Relaxed structures from a DFT study of H at the coincidence interface of Mo(001) with TiN(001)

They can include metastable forms and reference structures, such as a clean host or a free molecule. Learned potentials proposed many of the starting structures, and made any amorphous part.

A periodic cell (HMo74N36Ti36), relaxed in r2SCAN with the first 26 atoms held:
147
Lattice="6.3013 6.3013 0 -6.3013 6.3013 0 -0.3913 -0.3913 23.6406" pbc="T T T"
Ti 0.128 2.231 19.224
N -2.032 6.373 19.151
Ti 2.118 4.221 19.257
N -4.114 4.291 19.339
Ti 0.077 6.375 19.267
Ti -2.03 8.482 19.267
Ti 2.101 8.51 19.252
Ti 0.106 10.506 19.252
Ti -2.035 4.213 19.351
N 0.045 4.298 19.352
N 4.235 4.281 19.358
N 2.178 6.338 19.358
Ti -4.191 6.37 19.351
Ti 4.269 6.372 19.354
N 0.043 8.448 19.354
N -4.107 8.45 19.352
N 0.029 0.049 19.465
N -2.054 2.132 19.465
Mo -3.588 4.816 21.495
Mo -0.289 4.812 21.5
Mo 2.977 5.08 21.509
Mo -3.592 8.115 21.5
Mo -0.277 8.128 21.508
Mo -0.518 1.585 21.584
Mo 3.044 7.966 21.555
Mo -0.438 11.449 21.555
Mo 0.07 2.173 0.988
Mo -3.085 5.319 0.975
Mo 0.057 5.323 0.97
Mo 3.196 5.298 0.977
Mo -3.08 8.46 0.972
Mo 0.051 8.455 0.972
Mo 3.193 8.47 0.993
Mo 0.067 11.598 0.992
Mo -1.517 3.746 2.523
Mo 1.637 3.738 2.515
Mo -4.659 6.886 2.523
Mo -1.514 6.889 2.505
Mo 1.628 6.886 2.522
Mo -1.516 10.031 2.521
Mo 1.634 10.037 2.532
Mo 4.784 6.886 2.57
Mo 0.062 2.165 4.112
Mo -3.09 5.313 4.128
Mo 0.06 5.322 4.124
Mo 3.209 5.311 4.128
Mo -3.082 8.464 4.125
Mo 0.061 8.463 4.135
Mo 3.203 8.464 4.134
Mo 0.061 11.605 4.133
Mo -1.521 3.745 5.663
Mo 1.646 3.747 5.662
Mo -4.657 6.881 5.663
Mo -1.515 6.887 5.685
Mo 1.641 6.886 5.692
Mo 4.777 6.879 5.678
Mo -1.515 10.043 5.686
Mo 1.639 10.041 5.696
Mo 0.058 2.166 7.184
Mo -3.083 5.315 7.277
Mo 0.068 5.349 7.279
Mo 3.215 5.313 7.272
Mo -3.049 8.465 7.277
Mo 0.06 8.463 7.259
Mo 3.176 8.465 7.279
Mo 0.072 11.585 7.278
Mo -1.391 3.629 8.734
Mo 1.516 3.612 8.733
Mo -4.789 7.019 8.73
Mo 4.909 7.004 8.74
Mo -1.6 10.14 8.84
Mo -1.601 6.794 8.854
Mo 1.738 6.786 8.864
Mo 1.738 10.14 8.865
Mo 0.096 8.46 10.012
Mo -0.072 2.162 10.575
Mo 0.068 5.695 10.634
Mo 2.861 8.462 10.602
Mo 0.056 11.226 10.632
Mo -2.518 8.492 10.709
H 1.883 1.905 10.941
Mo -2.176 4.404 10.993
Mo 2.304 4.38 10.993
Mo -4.018 6.242 10.993
Mo 4.123 6.218 11.001
Ti 0.061 8.465 12.571
N 0.06 6.346 12.833
N 2.173 8.46 12.843
N 0.038 2.156 12.9
N -2.042 8.463 12.858
N 0.056 10.577 12.852
Ti 0.049 0.109 12.983
Ti -2.001 2.161 12.979
Ti 2.092 2.158 12.979
Ti -4.203 4.205 12.999
Ti 0.057 4.205 12.98
N -2.049 4.266 13.019
N 2.159 4.259 13.025
N -4.145 6.363 13.024
Ti -1.98 6.411 13.005
Ti 2.101 6.419 13.003
N 4.251 6.358 13.033
Ti -1.982 10.517 13.022
Ti -4.151 6.363 15.049
N -2.045 6.36 15.045
Ti 0.062 6.385 15.047
Ti -2.019 8.465 15.039
N 0.06 8.463 15.032
N -2.055 2.161 15.089
Ti 0.059 2.162 15.118
N -4.141 4.264 15.068
Ti -2.044 4.256 15.05
N 0.054 4.272 15.075
Ti 2.151 4.253 15.064
N 4.258 4.264 15.076
N -6.246 6.352 15.09
N 2.161 6.362 15.069
Ti 4.259 6.366 15.073
N -4.133 8.46 15.081
Ti 2.131 8.465 15.076
Ti 0.061 10.538 15.075
Ti 0.04 0.057 17.245
Ti -2.048 2.143 17.247
N 0.055 2.161 17.191
N -2.045 4.249 17.209
Ti -4.126 4.279 17.181
Ti 0.038 4.282 17.197
N 2.158 4.262 17.184
Ti 4.258 4.288 17.2
N -4.156 6.361 17.207
Ti -2.051 6.355 17.186
N 0.065 6.365 17.182
Ti 2.183 6.363 17.198
N 4.262 6.367 17.228
Ti -4.124 8.443 17.199
Ti 0.046 8.45 17.201
N -2.04 8.471 17.181
N 2.158 8.463 17.185
N 0.058 10.563 17.186
Mo -1.912 6.494 22.944
Mo 1.242 3.346 22.989
Mo -1.909 3.368 23.025
Mo -5.037 6.497 23.025
Mo 1.223 6.498 22.986
Mo -1.906 9.629 22.986
Mo 1.233 9.637 22.997
Mo 4.384 6.488 23.174

A periodic cell (HMo74N36Ti36), relaxed in r2SCAN with the first 26 atoms held:
147
Lattice="6.3013 6.3013 0 -6.3013 6.3013 0 -0.3913 -0.3913 23.6406" pbc="T T T"
Ti 0.128 2.231 19.224
N -2.032 6.373 19.151
Ti 2.118 4.221 19.257
N -4.114 4.291 19.339
Ti 0.077 6.375 19.267
Ti -2.03 8.482 19.267
Ti 2.101 8.51 19.252
Ti 0.106 10.506 19.252
Ti -2.035 4.213 19.351
N 0.045 4.298 19.352
N 4.235 4.281 19.358
N 2.178 6.338 19.358
Ti -4.191 6.37 19.351
Ti 4.269 6.372 19.354
N 0.043 8.448 19.354
N -4.107 8.45 19.352
N 0.029 0.049 19.465
N -2.054 2.132 19.465
Mo -3.588 4.816 21.495
Mo -0.289 4.812 21.5
Mo 2.977 5.08 21.509
Mo -3.592 8.115 21.5
Mo -0.277 8.128 21.508
Mo -0.518 1.585 21.584
Mo 3.044 7.966 21.555
Mo -0.438 11.449 21.555
Mo 0.068 2.172 0.987
Mo -3.087 5.319 0.973
Mo 0.055 5.322 0.969
Mo 3.194 5.297 0.977
Mo -3.081 8.459 0.971
Mo 0.049 8.453 0.97
Mo 3.191 8.469 0.992
Mo 0.065 11.597 0.991
Mo -1.52 3.744 2.522
Mo 1.634 3.737 2.514
Mo -4.662 6.884 2.522
Mo -1.517 6.887 2.503
Mo 1.625 6.884 2.522
Mo -1.52 10.029 2.522
Mo 1.631 10.035 2.53
Mo 4.781 6.884 2.569
Mo 0.058 2.162 4.112
Mo -3.094 5.31 4.124
Mo 0.057 5.32 4.122
Mo 3.206 5.309 4.128
Mo -3.086 8.462 4.123
Mo 0.057 8.462 4.134
Mo 3.199 8.462 4.131
Mo 0.057 11.603 4.131
Mo -1.525 3.741 5.662
Mo 1.641 3.745 5.663
Mo -4.665 6.878 5.661
Mo -1.523 6.882 5.685
Mo 1.636 6.883 5.69
Mo 4.773 6.877 5.679
Mo -1.522 10.041 5.691
Mo 1.632 10.037 5.692
Mo 0.059 2.162 7.183
Mo -3.093 5.311 7.262
Mo 0.058 5.346 7.276
Mo 3.208 5.309 7.273
Mo -3.059 8.462 7.275
Mo 0.053 8.458 7.255
Mo 3.172 8.46 7.278
Mo 0.057 11.577 7.28
Mo -1.393 3.614 8.734
Mo 1.513 3.616 8.735
Mo -4.791 7.009 8.732
Mo 4.908 7.011 8.738
Mo -1.627 6.778 8.832
Mo 1.731 6.787 8.861
Mo -1.617 10.136 8.862
Mo 1.752 10.153 8.861
Mo 0.083 8.488 9.966
Mo 0.057 2.157 10.554
Mo 0.069 5.649 10.604
Mo -2.764 8.471 10.597
Mo 2.842 8.46 10.627
Mo 0.058 11.248 10.624
H -1.073 7.33 10.814
Mo -2.181 4.382 10.997
Mo 2.293 4.397 11
Mo -4.021 6.222 10.998
Mo 4.14 6.241 11.008
Ti 0.068 8.47 12.524
N 0.062 6.349 12.846
N -2.055 8.465 12.844
N 2.169 8.46 12.84
N 0.056 10.572 12.841
N 0.055 2.157 12.893
Ti 0.059 0.115 12.982
Ti -1.988 2.162 12.983
Ti 2.103 2.163 12.978
Ti -4.204 4.199 13.01
Ti 0.06 4.205 12.977
N -2.045 4.264 13.02
N 2.163 4.265 13.027
N -4.14 6.359 13.02
Ti -1.983 6.42 13.006
Ti 2.099 6.422 13.01
N 4.259 6.361 13.034
Ti -1.981 10.502 13.008
Ti -2.038 4.254 15.048
Ti -4.15 6.365 15.048
N -2.046 6.359 15.045
N 0.061 8.465 15.04
N -2.054 2.16 15.09
Ti 0.059 2.163 15.123
N -4.14 4.264 15.071
N 0.058 4.274 15.076
Ti 2.154 4.256 15.064
N 4.259 4.265 15.072
N -6.243 6.351 15.091
Ti 0.061 6.389 15.053
N 2.163 6.362 15.072
Ti 4.266 6.367 15.066
N -4.13 8.461 15.075
Ti -2.014 8.466 15.053
Ti 2.131 8.463 15.072
Ti 0.057 10.535 15.072
Ti 0.041 0.058 17.247
Ti -2.046 2.144 17.247
N 0.057 2.161 17.191
N -2.044 4.25 17.208
Ti -4.125 4.28 17.181
Ti 0.038 4.282 17.198
N 2.159 4.262 17.186
Ti 4.26 4.288 17.198
N -4.155 6.361 17.209
Ti -2.049 6.356 17.185
N 0.066 6.365 17.184
Ti 2.184 6.363 17.197
N 4.263 6.367 17.227
Ti -4.124 8.443 17.197
N -2.04 8.471 17.183
Ti 0.047 8.451 17.201
N 2.159 8.464 17.184
N 0.06 10.564 17.184
Mo -1.913 6.493 22.944
Mo 1.241 3.345 22.988
Mo -1.909 3.368 23.024
Mo -5.038 6.496 23.024
Mo 1.222 6.498 22.986
Mo -1.907 9.628 22.986
Mo 1.232 9.636 22.998
Mo 4.383 6.487 23.174

A periodic cell (HMo74N36Ti36), relaxed in r2SCAN with the first 26 atoms held:
147
Lattice="6.3013 6.3013 0 -6.3013 6.3013 0 -0.3913 -0.3913 23.6406" pbc="T T T"
Ti 0.128 2.231 19.224
N -2.032 6.373 19.151
Ti 2.118 4.221 19.257
N -4.114 4.291 19.339
Ti 0.077 6.375 19.267
Ti -2.03 8.482 19.267
Ti 2.101 8.51 19.252
Ti 0.106 10.506 19.252
Ti -2.035 4.213 19.351
N 0.045 4.298 19.352
N 4.235 4.281 19.358
N 2.178 6.338 19.358
Ti -4.191 6.37 19.351
Ti 4.269 6.372 19.354
N 0.043 8.448 19.354
N -4.107 8.45 19.352
N 0.029 0.049 19.465
N -2.054 2.132 19.465
Mo -3.588 4.816 21.495
Mo -0.289 4.812 21.5
Mo 2.977 5.08 21.509
Mo -3.592 8.115 21.5
Mo -0.277 8.128 21.508
Mo -0.518 1.585 21.584
Mo 3.044 7.966 21.555
Mo -0.438 11.449 21.555
Mo 0.068 2.171 0.987
Mo -3.087 5.319 0.972
Mo 0.055 5.321 0.969
Mo 3.194 5.297 0.976
Mo -3.081 8.46 0.972
Mo 0.048 8.453 0.97
Mo 3.191 8.469 0.993
Mo 0.064 11.596 0.992
Mo -1.521 3.745 2.522
Mo 1.633 3.737 2.514
Mo -4.662 6.884 2.522
Mo -1.517 6.887 2.504
Mo 1.625 6.883 2.523
Mo -1.521 10.03 2.522
Mo 1.63 10.034 2.53
Mo 4.781 6.884 2.57
Mo 0.058 2.163 4.113
Mo -3.094 5.311 4.117
Mo 0.057 5.32 4.123
Mo 3.205 5.309 4.129
Mo -3.086 8.462 4.125
Mo 0.055 8.461 4.136
Mo 3.198 8.461 4.133
Mo 0.056 11.603 4.132
Mo -1.523 3.74 5.66
Mo 1.642 3.746 5.663
Mo -4.667 6.881 5.659
Mo -1.519 6.886 5.683
Mo 1.636 6.883 5.694
Mo 4.77 6.874 5.681
Mo -1.522 10.041 5.695
Mo 1.631 10.036 5.689
Mo 0.057 2.162 7.184
Mo -3.092 5.313 7.22
Mo 0.059 5.35 7.28
Mo 3.207 5.308 7.278
Mo -3.056 8.464 7.28
Mo 0.055 8.46 7.261
Mo 3.17 8.46 7.279
Mo 0.056 11.576 7.28
Mo -1.399 3.621 8.736
Mo 1.505 3.609 8.736
Mo -4.785 7.005 8.735
Mo 4.91 7.015 8.739
Mo -1.617 6.789 8.876
Mo 1.727 6.791 8.867
Mo -1.613 10.13 8.869
Mo 1.737 10.14 8.87
H -3.093 5.306 9.373
Mo 0.064 8.468 9.992
Mo 0.055 2.154 10.546
Mo 0.081 5.699 10.65
Mo 2.828 8.442 10.644
Mo -2.719 8.483 10.64
Mo 0.039 11.236 10.64
Mo -2.172 4.385 11.006
Mo 2.285 4.392 11.002
Mo -4.018 6.231 11.005
Mo 4.132 6.235 11.009
Ti 0.061 8.463 12.556
N 0.06 6.351 12.83
N -2.054 8.464 12.826
N 2.171 8.458 12.844
N 0.055 10.574 12.844
N 0.055 2.157 12.897
Ti 0.058 0.117 12.981
Ti -1.986 2.162 12.983
Ti 2.099 2.162 12.985
Ti -4.202 4.202 13.008
Ti 0.058 4.201 12.985
N -2.044 4.263 13.027
N 2.161 4.264 13.031
N -4.143 6.36 13.026
Ti -1.984 6.421 12.996
Ti 2.104 6.419 13.013
N 4.258 6.36 13.036
Ti -1.985 10.507 13.01
Ti -2.039 4.254 15.05
Ti -4.15 6.364 15.049
N -2.045 6.36 15.041
Ti 0.061 6.388 15.045
Ti -2.015 8.466 15.045
N 0.06 8.464 15.03
N -2.054 2.16 15.092
Ti 0.058 2.162 15.123
N -4.141 4.264 15.071
N 0.057 4.274 15.079
Ti 2.154 4.256 15.07
N 4.259 4.266 15.072
N -6.244 6.351 15.092
N 2.162 6.362 15.073
Ti 4.265 6.366 15.071
N -4.13 8.461 15.078
Ti 2.132 8.464 15.071
Ti 0.058 10.536 15.071
Ti 0.041 0.057 17.248
Ti -2.047 2.144 17.248
N 0.056 2.16 17.192
N -2.044 4.25 17.209
Ti -4.126 4.279 17.181
Ti 0.038 4.283 17.199
N 2.159 4.262 17.186
Ti 4.26 4.287 17.198
N -4.155 6.361 17.209
Ti -2.049 6.356 17.185
N 0.065 6.365 17.181
Ti 2.183 6.364 17.197
N 4.262 6.366 17.228
Ti -4.123 8.442 17.198
N -2.04 8.47 17.181
Ti 0.046 8.45 17.201
N 2.159 8.464 17.184
N 0.059 10.563 17.184
Mo -1.913 6.493 22.945
Mo 1.241 3.345 22.988
Mo -1.909 3.367 23.025
Mo -5.039 6.497 23.024
Mo 1.222 6.498 22.986
Mo -1.907 9.628 22.987
Mo 1.232 9.637 22.997
Mo 4.383 6.487 23.174

A periodic cell (HMo74N36Ti36), relaxed in r2SCAN with the first 26 atoms held:
147
Lattice="6.3013 6.3013 0 -6.3013 6.3013 0 -0.3913 -0.3913 23.6406" pbc="T T T"
Ti 0.128 2.231 19.224
N -2.032 6.373 19.151
Ti 2.118 4.221 19.257
N -4.114 4.291 19.339
Ti 0.077 6.375 19.267
Ti -2.03 8.482 19.267
Ti 2.101 8.51 19.252
Ti 0.106 10.506 19.252
Ti -2.035 4.213 19.351
N 0.045 4.298 19.352
N 4.235 4.281 19.358
N 2.178 6.338 19.358
Ti -4.191 6.37 19.351
Ti 4.269 6.372 19.354
N 0.043 8.448 19.354
N -4.107 8.45 19.352
N 0.029 0.049 19.465
N -2.054 2.132 19.465
Mo -3.588 4.816 21.495
Mo -0.289 4.812 21.5
Mo 2.977 5.08 21.509
Mo -3.592 8.115 21.5
Mo -0.277 8.128 21.508
Mo -0.518 1.585 21.584
Mo 3.044 7.966 21.555
Mo -0.438 11.449 21.555
Mo 0.067 2.17 0.986
Mo -3.089 5.317 0.974
Mo 0.053 5.32 0.969
Mo 3.193 5.295 0.971
Mo -3.082 8.457 0.971
Mo 0.047 8.452 0.969
Mo 3.189 8.468 0.991
Mo 0.063 11.595 0.991
Mo -1.523 3.742 2.522
Mo 1.632 3.734 2.513
Mo -4.664 6.881 2.521
Mo -1.52 6.884 2.505
Mo 1.622 6.882 2.518
Mo -1.522 10.026 2.518
Mo 1.629 10.033 2.53
Mo 4.778 6.882 2.569
Mo 0.055 2.159 4.111
Mo -3.096 5.308 4.129
Mo 0.052 5.317 4.122
Mo 3.203 5.305 4.113
Mo -3.089 8.457 4.124
Mo 0.052 8.458 4.135
Mo 3.196 8.46 4.131
Mo 0.055 11.6 4.13
Mo -1.531 3.741 5.664
Mo 1.631 3.734 5.654
Mo -4.666 6.872 5.662
Mo -1.525 6.88 5.692
Mo 1.628 6.882 5.681
Mo 4.772 6.876 5.676
Mo -1.523 10.033 5.682
Mo 1.631 10.035 5.694
Mo 0.056 2.16 7.182
Mo 3.198 5.299 7.202
Mo -3.093 5.31 7.282
Mo 0.052 5.346 7.281
Mo -3.059 8.456 7.28
Mo 0.053 8.457 7.263
Mo 3.166 8.46 7.274
Mo 0.057 11.571 7.275
Mo -1.397 3.6 8.734
Mo 1.509 3.612 8.734
Mo -4.803 7.006 8.733
Mo 4.887 6.99 8.752
Mo -1.61 6.795 8.874
Mo 1.728 6.776 8.864
Mo -1.626 10.131 8.866
Mo 1.727 10.13 8.862
H 3.458 5.564 9.239
Mo 0.065 8.467 9.997
Mo 0.055 2.153 10.544
Mo 0.054 5.688 10.634
Mo -2.728 8.458 10.626
Mo 2.815 8.48 10.657
Mo 0.078 11.221 10.653
Mo -2.173 4.383 10.999
Mo 2.288 4.395 11.005
Mo -4.02 6.23 10.999
Mo 4.136 6.239 11.033
Ti 0.064 8.467 12.556
N 0.059 6.352 12.829
N -2.053 8.463 12.825
N 2.172 8.464 12.848
N 0.06 10.575 12.848
N 0.057 2.159 12.896
Ti 0.058 0.119 12.986
Ti -1.984 2.162 12.987
Ti 2.101 2.167 12.981
Ti -4.198 4.206 13.014
Ti 0.063 4.203 12.981
N -2.042 4.265 13.022
N 2.163 4.266 13.033
N -4.14 6.362 13.022
Ti -1.981 6.423 12.995
Ti 2.103 6.42 13.012
Ti -1.984 10.506 13.01
N 4.261 6.363 13.054
N -2.043 6.361 15.041
Ti 0.061 6.389 15.046
Ti -2.014 8.466 15.046
N 0.061 8.465 15.031
N -2.052 2.163 15.094
Ti 0.06 2.163 15.124
N -4.139 4.266 15.072
Ti -2.037 4.258 15.051
N 0.058 4.275 15.078
Ti 2.155 4.257 15.068
N 4.26 4.266 15.074
N -6.241 6.352 15.095
Ti -4.146 6.366 15.05
N 2.163 6.364 15.074
Ti 4.267 6.368 15.073
N -4.129 8.462 15.077
Ti 2.133 8.466 15.071
Ti 0.06 10.537 15.071
Ti 0.042 0.057 17.249
Ti -2.046 2.145 17.249
N 0.057 2.161 17.192
Ti -4.125 4.28 17.18
N -2.043 4.251 17.208
Ti 0.039 4.284 17.199
N 2.16 4.263 17.186
Ti 4.261 4.288 17.201
N -4.154 6.362 17.209
Ti -2.048 6.357 17.185
N 0.066 6.366 17.181
Ti 2.184 6.364 17.2
N 4.263 6.367 17.23
Ti -4.122 8.443 17.199
N -2.039 8.471 17.181
Ti 0.046 8.451 17.202
N 2.159 8.464 17.185
N 0.06 10.564 17.185
Mo -1.913 6.492 22.944
Mo 1.24 3.343 22.988
Mo -1.911 3.367 23.024
Mo -5.038 6.495 23.023
Mo 1.221 6.497 22.985
Mo -1.908 9.627 22.985
Mo 1.231 9.636 22.997
Mo 4.383 6.487 23.174

A periodic cell (HMo74N36Ti36), relaxed in r2SCAN with the first 26 atoms held:
147
Lattice="6.3013 6.3013 0 -6.3013 6.3013 0 -0.3913 -0.3913 23.6406" pbc="T T T"
Ti 0.128 2.231 19.224
N -2.032 6.373 19.151
Ti 2.118 4.221 19.257
N -4.114 4.291 19.339
Ti 0.077 6.375 19.267
Ti -2.03 8.482 19.267
Ti 2.101 8.51 19.252
Ti 0.106 10.506 19.252
Ti -2.035 4.213 19.351
N 0.045 4.298 19.352
N 4.235 4.281 19.358
N 2.178 6.338 19.358
Ti -4.191 6.37 19.351
Ti 4.269 6.372 19.354
N 0.043 8.448 19.354
N -4.107 8.45 19.352
N 0.029 0.049 19.465
N -2.054 2.132 19.465
Mo -3.588 4.816 21.495
Mo -0.289 4.812 21.5
Mo 2.977 5.08 21.509
Mo -3.592 8.115 21.5
Mo -0.277 8.128 21.508
Mo -0.518 1.585 21.584
Mo 3.044 7.966 21.555
Mo -0.438 11.449 21.555
Mo 0.068 2.172 0.987
Mo -3.087 5.319 0.974
Mo 0.055 5.322 0.969
Mo 3.195 5.297 0.977
Mo -3.081 8.46 0.972
Mo 0.048 8.453 0.97
Mo 3.191 8.47 0.992
Mo 0.065 11.597 0.992
Mo -1.52 3.745 2.522
Mo 1.634 3.737 2.515
Mo -4.661 6.885 2.522
Mo -1.517 6.888 2.506
Mo 1.625 6.884 2.522
Mo -1.52 10.03 2.522
Mo 1.631 10.035 2.53
Mo 4.781 6.885 2.57
Mo 0.058 2.163 4.111
Mo -3.093 5.312 4.126
Mo 0.056 5.32 4.123
Mo 3.205 5.309 4.128
Mo -3.087 8.462 4.125
Mo 0.055 8.46 4.133
Mo 3.199 8.462 4.133
Mo 0.057 11.604 4.132
Mo -1.524 3.744 5.662
Mo 1.642 3.746 5.661
Mo -4.663 6.88 5.661
Mo -1.52 6.885 5.688
Mo 1.635 6.884 5.691
Mo 4.772 6.876 5.679
Mo -1.521 10.041 5.691
Mo 1.634 10.039 5.689
Mo 0.058 2.162 7.18
Mo -3.09 5.314 7.272
Mo 0.058 5.35 7.281
Mo 3.208 5.309 7.276
Mo -3.055 8.462 7.28
Mo 0.055 8.46 7.253
Mo 3.174 8.459 7.275
Mo 0.055 11.579 7.277
Mo -1.39 3.612 8.732
Mo 1.509 3.613 8.735
Mo -4.793 7.013 8.731
Mo 4.908 7.011 8.738
Mo 1.728 10.131 8.825
Mo -1.609 6.797 8.875
Mo 1.727 6.791 8.861
Mo -1.612 10.13 8.863
Mo 0.057 8.459 9.994
Mo 0.055 2.154 10.552
Mo 0.07 5.69 10.637
Mo 2.829 8.439 10.64
Mo -2.724 8.473 10.63
Mo 0.035 11.232 10.639
H -4.135 4.267 10.873
Mo -2.155 4.382 10.998
Mo 2.288 4.393 11
Mo -4.021 6.248 10.998
Mo 4.13 6.232 11.004
Ti 0.059 8.461 12.552
N 0.06 6.35 12.83
N -2.054 8.463 12.827
N 2.172 8.457 12.848
N 0.053 10.575 12.848
N 0.056 2.158 12.895
Ti 0.055 0.118 12.982
Ti -1.985 2.158 12.983
Ti 2.101 2.162 12.982
Ti -4.198 4.206 13.013
Ti 0.059 4.203 12.982
N -2.044 4.263 13.026
N 2.162 4.264 13.029
N -4.142 6.36 13.026
Ti -1.982 6.422 12.997
Ti 2.103 6.42 13.011
N 4.258 6.36 13.034
Ti -1.983 10.506 13.009
N -2.044 6.36 15.042
Ti 0.061 6.389 15.048
Ti -2.014 8.466 15.047
N 0.06 8.464 15.031
N -2.054 2.16 15.091
Ti 0.058 2.162 15.125
N -4.139 4.265 15.075
Ti -2.038 4.256 15.05
N 0.057 4.274 15.078
Ti 2.153 4.255 15.068
N 4.26 4.265 15.072
N -6.243 6.351 15.092
Ti -4.148 6.365 15.05
N 2.163 6.363 15.073
Ti 4.264 6.366 15.07
N -4.13 8.461 15.078
Ti 2.132 8.466 15.067
Ti 0.06 10.536 15.066
Ti 0.041 0.056 17.247
Ti -2.048 2.144 17.246
N 0.056 2.16 17.192
N -2.044 4.25 17.208
Ti -4.126 4.279 17.184
Ti 0.039 4.283 17.199
N 2.159 4.262 17.186
Ti 4.26 4.288 17.2
N -4.155 6.361 17.209
Ti -2.049 6.356 17.185
N 0.066 6.365 17.182
Ti 2.184 6.363 17.199
N 4.262 6.366 17.228
Ti -4.123 8.443 17.199
N -2.039 8.471 17.181
Ti 0.047 8.451 17.201
N 2.159 8.464 17.183
N 0.059 10.563 17.183
Mo -1.913 6.493 22.945
Mo 1.241 3.345 22.988
Mo -1.909 3.368 23.025
Mo -5.038 6.497 23.024
Mo 1.222 6.498 22.986
Mo -1.907 9.628 22.987
Mo 1.232 9.637 22.997
Mo 4.384 6.488 23.174

A periodic cell (HMo74N36Ti36), relaxed in r2SCAN with the first 26 atoms held:
147
Lattice="6.3013 6.3013 0 -6.3013 6.3013 0 -0.3913 -0.3913 23.6406" pbc="T T T"
Ti 0.128 2.231 19.224
N -2.032 6.373 19.151
Ti 2.118 4.221 19.257
N -4.114 4.291 19.339
Ti 0.077 6.375 19.267
Ti -2.03 8.482 19.267
Ti 2.101 8.51 19.252
Ti 0.106 10.506 19.252
Ti -2.035 4.213 19.351
N 0.045 4.298 19.352
N 4.235 4.281 19.358
N 2.178 6.338 19.358
Ti -4.191 6.37 19.351
Ti 4.269 6.372 19.354
N 0.043 8.448 19.354
N -4.107 8.45 19.352
N 0.029 0.049 19.465
N -2.054 2.132 19.465
Mo -3.588 4.816 21.495
Mo -0.289 4.812 21.5
Mo 2.977 5.08 21.509
Mo -3.592 8.115 21.5
Mo -0.277 8.128 21.508
Mo -0.518 1.585 21.584
Mo 3.044 7.966 21.555
Mo -0.438 11.449 21.555
Mo 0.066 2.172 0.988
Mo -3.09 5.319 0.975
Mo 0.052 5.322 0.97
Mo 3.192 5.298 0.976
Mo -3.084 8.46 0.972
Mo 0.046 8.454 0.971
Mo 3.188 8.47 0.993
Mo 0.062 11.597 0.992
Mo -1.523 3.745 2.522
Mo 1.63 3.738 2.514
Mo -4.666 6.885 2.523
Mo -1.521 6.888 2.506
Mo 1.621 6.885 2.521
Mo -1.523 10.03 2.522
Mo 1.628 10.036 2.532
Mo 4.777 6.885 2.57
Mo 0.053 2.164 4.112
Mo -3.099 5.313 4.128
Mo 0.051 5.321 4.124
Mo 3.202 5.31 4.127
Mo -3.091 8.463 4.125
Mo 0.05 8.463 4.134
Mo 3.194 8.464 4.133
Mo 0.052 11.605 4.133
Mo -1.531 3.745 5.663
Mo 1.636 3.745 5.66
Mo -4.667 6.879 5.662
Mo -1.526 6.886 5.689
Mo 1.631 6.885 5.686
Mo 4.768 6.877 5.678
Mo -1.525 10.041 5.692
Mo 1.628 10.04 5.695
Mo 0.053 2.163 7.181
Mo -3.097 5.314 7.28
Mo 0.049 5.348 7.277
Mo 3.203 5.309 7.269
Mo -3.061 8.464 7.28
Mo 0.049 8.462 7.253
Mo 3.169 8.466 7.276
Mo 0.053 11.578 7.281
Mo -1.397 3.616 8.735
Mo 1.502 3.614 8.734
Mo -4.796 7.013 8.732
Mo 4.905 7.016 8.737
Mo 1.72 6.795 8.827
Mo -1.615 6.798 8.866
Mo -1.618 10.133 8.873
Mo 1.725 10.135 8.861
Mo 0.051 8.476 9.993
Mo 0.053 2.158 10.552
Mo 0.036 5.701 10.645
Mo -2.732 8.461 10.628
Mo 2.825 8.485 10.64
Mo 0.06 11.245 10.629
H 2.164 6.358 10.871
Mo -2.178 4.391 10.997
Mo 2.279 4.377 11.001
Mo -4.02 6.232 10.999
Mo 4.144 6.241 11.006
Ti 0.055 8.468 12.551
N 0.053 6.353 12.835
N -2.057 8.463 12.827
N 2.168 8.465 12.848
N 0.054 10.577 12.844
N 0.053 2.158 12.895
Ti 0.053 0.117 12.979
Ti -1.988 2.164 12.983
Ti 2.098 2.166 12.983
Ti -4.205 4.202 13.01
Ti 0.055 4.202 12.985
N -2.048 4.265 13.021
N 2.158 4.265 13.035
N -4.144 6.361 13.021
Ti -1.986 6.423 12.997
Ti 2.103 6.418 13.014
N 4.256 6.363 13.039
Ti -1.985 10.506 13.009
Ti -4.152 6.366 15.049
N -2.046 6.361 15.042
Ti 0.061 6.39 15.041
Ti -2.016 8.466 15.047
N 0.058 8.465 15.032
N -2.056 2.162 15.091
Ti 0.056 2.163 15.124
N -4.142 4.265 15.071
Ti -2.042 4.257 15.051
N 0.054 4.275 15.079
Ti 2.152 4.256 15.069
N 4.258 4.266 15.072
N -6.245 6.352 15.092
N 2.162 6.362 15.077
Ti 4.265 6.367 15.07
N -4.132 8.461 15.078
Ti 2.13 8.463 15.067
Ti 0.057 10.537 15.073
Ti 0.041 0.057 17.248
Ti -2.049 2.144 17.247
N 0.055 2.161 17.192
Ti -4.126 4.28 17.181
N -2.045 4.251 17.208
Ti 0.038 4.284 17.198
N 2.158 4.263 17.186
Ti 4.259 4.288 17.198
N -4.156 6.361 17.208
Ti -2.051 6.356 17.186
N 0.065 6.366 17.18
Ti 2.183 6.364 17.202
N 4.262 6.367 17.228
Ti -4.123 8.442 17.198
Ti 0.046 8.45 17.201
N -2.04 8.471 17.181
N 2.158 8.464 17.183
N 0.058 10.563 17.184
Mo -1.914 6.493 22.945
Mo 1.24 3.344 22.988
Mo -1.911 3.368 23.025
Mo -5.039 6.497 23.025
Mo 1.221 6.498 22.986
Mo -1.908 9.629 22.987
Mo 1.231 9.637 22.998
Mo 4.382 6.488 23.174
